Relaxed structures from a DFT study of atomic F adsorbed on AlN(10-10), with one OH on each top Al and one H on each top N

They can include metastable forms and reference structures, such as a clean host or a free molecule. Learned potentials proposed many of the starting structures, and made any amorphous part.

A slab (Al48FH24N48O12, net moment 1 μB), relaxed in r2SCAN+rVV10 with the first 66 atoms held:
133
Lattice="10.556 0 0 -4.6852 8.7729 0 0 0 30" pbc="T T F"
H 3.759 1.331 5
H 6.495 2.793 5.001
H -1.322 4.256 5
H 1.415 5.717 5.001
H 4.154 7.18 5
H -3.665 8.642 5.001
O 1.744 0.235 5.521
O 4.482 1.697 5.521
O 7.219 3.159 5.521
O -0.599 4.622 5.521
O 2.139 6.083 5.521
O 4.877 7.546 5.521
H 8.129 1.276 6.295
H 0.311 2.738 6.295
H 3.049 4.2 6.295
H 5.787 5.662 6.295
H -2.032 7.125 6.295
H 0.706 8.587 6.295
Al 1.382 0.71 7.15
N 8.305 0.917 7.241
Al 4.12 2.172 7.15
N 0.487 2.38 7.241
Al 6.857 3.634 7.15
N 3.225 3.842 7.241
Al -0.961 5.096 7.15
N 5.963 5.304 7.241
Al 1.777 6.558 7.15
N -1.856 6.766 7.241
Al 4.515 8.021 7.15
N 0.882 8.228 7.241
Al 6.636 0.75 8.088
N 3.014 0.944 8.072
Al -1.182 2.212 8.088
N 5.751 2.406 8.072
Al 1.556 3.675 8.088
N 8.489 3.868 8.072
Al 4.293 5.137 8.088
N 0.671 5.33 8.072
Al -3.525 6.599 8.088
N 3.409 6.792 8.072
Al -0.787 8.061 8.088
N -4.409 8.254 8.072
N 6.924 0.212 9.869
Al 2.738 1.462 9.861
N -0.894 1.675 9.868
Al 5.475 2.924 9.861
N 1.844 3.137 9.868
Al -2.343 4.386 9.861
N 4.582 4.599 9.869
Al 0.395 5.848 9.861
N -3.237 6.061 9.869
Al 3.133 7.31 9.861
N -0.499 7.523 9.869
Al -4.685 8.772 9.861
Al 5.278 0.001 10.768
N 1.645 0.212 10.762
Al 8.015 1.463 10.768
N 4.383 1.675 10.762
Al 0.197 2.925 10.768
N 7.121 3.137 10.762
Al 2.935 4.387 10.768
N -0.697 4.599 10.762
Al 5.673 5.849 10.768
N 2.041 6.061 10.762
Al -2.145 7.311 10.768
N 4.778 7.523 10.762
N 3.22 3.867 12.549
Al 1.767 6.587 12.547
N 0.874 8.255 12.549
Al 1.373 0.729 12.559
N 8.301 0.953 12.573
Al 4.106 2.186 12.555
N 0.466 2.4 12.571
Al 6.847 3.651 12.554
Al -0.985 5.115 12.55
N 5.957 5.33 12.552
N -1.874 6.789 12.551
Al 4.501 8.048 12.554
Al 1.55 3.678 13.402
N 0.667 5.333 13.434
N 3.413 6.787 13.446
Al -0.772 8.032 13.446
Al 6.646 0.732 13.459
N 3.023 0.931 13.452
Al -1.164 2.188 13.522
N 5.749 2.404 13.451
N 8.494 3.858 13.46
Al 4.314 5.119 13.454
Al -3.517 6.585 13.455
N -4.415 8.265 13.464
N 2.115 3.203 15.116
N 6.909 0.2 15.23
Al 5.465 2.932 15.234
Al 8.192 4.396 15.228
N 4.628 4.614 15.233
Al 0.401 5.849 15.219
N -3.227 6.053 15.23
Al 3.128 7.337 15.223
N -0.495 7.499 15.217
Al -0.006 0.031 15.253
Al 2.755 1.452 15.252
N 9.648 1.677 15.355
N 1.677 0.153 16.055
N 4.422 1.624 16.098
N 7.122 3.098 16.083
N -0.693 4.612 16.098
N 2.064 6.04 16.075
Al -2.12 7.269 16.144
N 4.801 7.491 16.074
Al 3.028 4.43 16.2
Al 5.714 5.839 16.164
Al 0.598 8.71 16.163
Al 7.96 1.402 16.261
Al -0.235 2.888 16.658
H 1.545 0.52 17.001
H 4.238 1.957 17.049
H 6.945 3.471 17.023
H -0.947 5.086 16.982
H 1.843 6.401 17.012
H 4.567 7.81 17.021
O 1.271 2.507 17.407
O 7.876 0.512 17.774
O 3.363 3.983 17.842
O 5.929 5.296 17.8
O -1.93 6.707 17.777
O 0.671 8.072 17.778
F -1.381 2.71 17.911
H 1.867 3.031 17.972
H 4.142 4.375 18.26
H 6.67 5.671 18.292
H -1.194 7.103 18.263
H 1.432 8.419 18.263
H 8.279 0.977 18.511

A slab (Al48FH24N48O12, net moment 1 μB), relaxed in r2SCAN+rVV10 with the first 66 atoms held:
133
Lattice="10.556 0 0 -4.6852 8.7729 0 0 0 30" pbc="T T F"
H 3.759 1.331 5
H 6.495 2.793 5.001
H -1.322 4.256 5
H 1.415 5.717 5.001
H 4.154 7.18 5
H -3.665 8.642 5.001
O 1.744 0.235 5.521
O 4.482 1.697 5.521
O 7.219 3.159 5.521
O -0.599 4.622 5.521
O 2.139 6.083 5.521
O 4.877 7.546 5.521
H 8.129 1.276 6.295
H 0.311 2.738 6.295
H 3.049 4.2 6.295
H 5.787 5.662 6.295
H -2.032 7.125 6.295
H 0.706 8.587 6.295
Al 1.382 0.71 7.15
N 8.305 0.917 7.241
Al 4.12 2.172 7.15
N 0.487 2.38 7.241
Al 6.857 3.634 7.15
N 3.225 3.842 7.241
Al -0.961 5.096 7.15
N 5.963 5.304 7.241
Al 1.777 6.558 7.15
N -1.856 6.766 7.241
Al 4.515 8.021 7.15
N 0.882 8.228 7.241
Al 6.636 0.75 8.088
N 3.014 0.944 8.072
Al -1.182 2.212 8.088
N 5.751 2.406 8.072
Al 1.556 3.675 8.088
N 8.489 3.868 8.072
Al 4.293 5.137 8.088
N 0.671 5.33 8.072
Al -3.525 6.599 8.088
N 3.409 6.792 8.072
Al -0.787 8.061 8.088
N -4.409 8.254 8.072
N 6.924 0.212 9.869
Al 2.738 1.462 9.861
N -0.894 1.675 9.868
Al 5.475 2.924 9.861
N 1.844 3.137 9.868
Al -2.343 4.386 9.861
N 4.582 4.599 9.869
Al 0.395 5.848 9.861
N -3.237 6.061 9.869
Al 3.133 7.31 9.861
N -0.499 7.523 9.869
Al -4.685 8.772 9.861
Al 5.278 0.001 10.768
N 1.645 0.212 10.762
Al 8.015 1.463 10.768
N 4.383 1.675 10.762
Al 0.197 2.925 10.768
N 7.121 3.137 10.762
Al 2.935 4.387 10.768
N -0.697 4.599 10.762
Al 5.673 5.849 10.768
N 2.041 6.061 10.762
Al -2.145 7.311 10.768
N 4.778 7.523 10.762
Al 1.369 0.726 12.553
N 8.298 0.944 12.552
Al 4.097 2.19 12.55
N 0.478 2.405 12.552
Al 6.847 3.666 12.552
N 3.21 3.864 12.55
Al -0.976 5.124 12.554
N 5.957 5.335 12.555
Al 1.767 6.577 12.555
N -1.861 6.799 12.568
Al 4.502 8.035 12.552
N 0.864 8.249 12.567
Al 6.628 0.751 13.406
N 5.747 2.407 13.441
Al 4.312 5.107 13.448
N 3.417 6.78 13.45
N 6.141 8.254 13.444
N 3.018 0.932 13.454
Al -1.166 2.2 13.454
Al 1.566 3.657 13.45
N -2.066 3.871 13.457
N 0.67 5.333 13.456
Al -3.506 6.587 13.475
Al -0.771 8.032 13.513
N 7.171 0.273 15.135
Al 10.54 0.002 15.224
Al 2.716 1.461 15.223
N -0.86 1.684 15.23
Al 5.476 2.922 15.226
N 1.857 3.123 15.227
Al -2.351 4.443 15.236
N 4.586 4.575 15.223
Al 0.392 5.878 15.237
Al 3.148 7.294 15.244
N -3.238 6.086 15.256
N -0.498 7.518 15.319
N 1.623 0.182 16.076
N 4.388 1.668 16.109
N 7.141 3.13 16.081
Al 2.957 4.344 16.145
N -0.665 4.564 16.07
N 2.07 6.005 16.057
N 4.806 7.475 16.093
Al 8.1 1.516 16.195
Al 0.238 2.906 16.151
Al 5.685 5.796 16.162
Al -2.147 7.294 16.384
Al 0.176 8.706 16.637
H 1.448 0.59 17.002
H 4.13 2.142 16.992
H 6.922 3.477 17.022
H -0.869 4.849 17.032
H 1.936 6.379 17
H 4.616 7.812 17.042
O 1.601 8.335 17.529
F -2.327 6.175 17.714
O 8.415 1.052 17.838
O 0.434 2.379 17.797
O 3.134 3.771 17.778
O 5.683 5.165 17.788
O -1.156 8.325 17.764
H 6.959 0.101 17.983
H 9.195 1.436 18.262
H 1.182 2.75 18.281
H 3.87 4.181 18.254
H 6.397 5.473 18.353
H -0.99 7.832 18.569

A slab (Al48FH24N48O12, net moment 1 μB), relaxed in r2SCAN+rVV10 with the first 66 atoms held:
133
Lattice="10.556 0 0 -4.6852 8.7729 0 0 0 30" pbc="T T F"
H 3.759 1.331 5
H 6.495 2.793 5.001
H -1.322 4.256 5
H 1.415 5.717 5.001
H 4.154 7.18 5
H -3.665 8.642 5.001
O 1.744 0.235 5.521
O 4.482 1.697 5.521
O 7.219 3.159 5.521
O -0.599 4.622 5.521
O 2.139 6.083 5.521
O 4.877 7.546 5.521
H 8.129 1.276 6.295
H 0.311 2.738 6.295
H 3.049 4.2 6.295
H 5.787 5.662 6.295
H -2.032 7.125 6.295
H 0.706 8.587 6.295
Al 1.382 0.71 7.15
N 8.305 0.917 7.241
Al 4.12 2.172 7.15
N 0.487 2.38 7.241
Al 6.857 3.634 7.15
N 3.225 3.842 7.241
Al -0.961 5.096 7.15
N 5.963 5.304 7.241
Al 1.777 6.558 7.15
N -1.856 6.766 7.241
Al 4.515 8.021 7.15
N 0.882 8.228 7.241
Al 6.636 0.75 8.088
N 3.014 0.944 8.072
Al -1.182 2.212 8.088
N 5.751 2.406 8.072
Al 1.556 3.675 8.088
N 8.489 3.868 8.072
Al 4.293 5.137 8.088
N 0.671 5.33 8.072
Al -3.525 6.599 8.088
N 3.409 6.792 8.072
Al -0.787 8.061 8.088
N -4.409 8.254 8.072
N 6.924 0.212 9.869
Al 2.738 1.462 9.861
N -0.894 1.675 9.868
Al 5.475 2.924 9.861
N 1.844 3.137 9.868
Al -2.343 4.386 9.861
N 4.582 4.599 9.869
Al 0.395 5.848 9.861
N -3.237 6.061 9.869
Al 3.133 7.31 9.861
N -0.499 7.523 9.869
Al -4.685 8.772 9.861
Al 5.278 0.001 10.768
N 1.645 0.212 10.762
Al 8.015 1.463 10.768
N 4.383 1.675 10.762
Al 0.197 2.925 10.768
N 7.121 3.137 10.762
Al 2.935 4.387 10.768
N -0.697 4.599 10.762
Al 5.673 5.849 10.768
N 2.041 6.061 10.762
Al -2.145 7.311 10.768
N 4.778 7.523 10.762
N 8.301 0.942 12.549
Al 6.847 3.663 12.547
N 5.954 5.33 12.549
Al 1.371 0.726 12.554
Al 4.095 2.191 12.551
N 0.481 2.406 12.552
N 3.206 3.864 12.551
Al -0.974 5.124 12.554
Al 1.768 6.578 12.559
N -1.859 6.801 12.573
Al 4.501 8.034 12.555
N 0.862 8.249 12.572
Al 6.63 0.754 13.403
N 5.748 2.408 13.434
N -2.063 3.863 13.445
Al 4.309 5.108 13.446
N 3.018 0.933 13.459
Al -1.161 2.195 13.454
Al 1.563 3.661 13.455
N 0.665 5.341 13.464
Al -3.515 6.58 13.458
N 3.418 6.78 13.452
Al -0.769 8.037 13.522
N 6.144 8.253 13.45
N 7.197 0.279 15.115
Al 10.545 0.008 15.233
Al 2.717 1.472 15.228
N -0.847 1.69 15.233
Al 5.481 2.925 15.219
N 1.854 3.128 15.23
Al -2.347 4.413 15.222
N 4.586 4.574 15.217
N 7.304 6.048 15.229
Al 0.389 5.879 15.253
Al 3.151 7.301 15.253
N -0.513 7.525 15.356
N 1.647 0.174 16.083
N 4.388 1.688 16.098
N 7.145 3.116 16.075
Al 2.961 4.344 16.144
N -0.675 4.567 16.074
N 2.073 6.002 16.054
N 4.818 7.472 16.098
Al 8.109 1.506 16.199
Al 0.239 2.915 16.164
Al 5.678 5.786 16.162
Al -2.202 7.25 16.259
Al 0.16 8.737 16.659
H 1.468 0.547 17.023
H 4.133 2.162 16.982
H 6.925 3.477 17.012
H -0.91 4.885 17.021
H 1.941 6.368 17.001
H 4.634 7.806 17.05
O 1.668 8.355 17.404
O 8.443 1.058 17.841
O 0.453 2.371 17.799
O 3.15 3.782 17.776
O 5.747 5.146 17.777
O -2.287 6.363 17.774
F -0.983 8.562 17.915
H 6.948 0.107 17.97
H 9.222 1.449 18.259
H 1.195 2.743 18.291
H 3.887 4.178 18.261
H 6.506 5.495 18.265
H -1.885 6.831 18.51
